Relaxed crystal structures

In4Se3 (Pnnm), relaxed in PBEsol:
{"group": "Pnnm", "cell": {"a": 12.245, "b": 15.009, "c": 4.117}, "sites": [["In", "4g", 0.023, 0.184, 0], ["In", "4g", 0.1028, 0.4232, 0], ["In", "4g", 0.1437, 0.0276, 0], ["In", "4g", 0.1612, 0.7067, 0], ["Se", "4g", 0.3441, 0.417, 0], ["Se", "4g", 0.3517, 0.0902, 0], ["Se", "4g", 0.363, 0.7691, 0]]}

Cu9In11Se20 (I-4), relaxed in r2SCAN+rVV10:
{"group": "I-4", "cell": {"a": 13.037, "c": 11.774}, "sites": [["Cu", "2a", 0, 0, 0], ["Cu", "8g", 0.0998, 0.292, 0.4887], ["Cu", "8g", 0.103, 0.7993, 0.2509], ["In", "2b", 0, 0, 0.5], ["In", "2c", 0, 0.5, 0.25], ["In", "2d", 0, 0.5, 0.75], ["In", "8g", 0.0946, 0.8051, 0.7496], ["In", "8g", 0.1046, 0.2933, 0.0088], ["Se", "8g", 0.0337, 0.1408, 0.1299], ["Se", "8g", 0.0456, 0.6617, 0.373], ["Se", "8g", 0.0642, 0.6625, 0.9013], ["Se", "8g", 0.0647, 0.1562, 0.6215], ["Se", "8g", 0.2437, 0.7463, 0.1307]]}
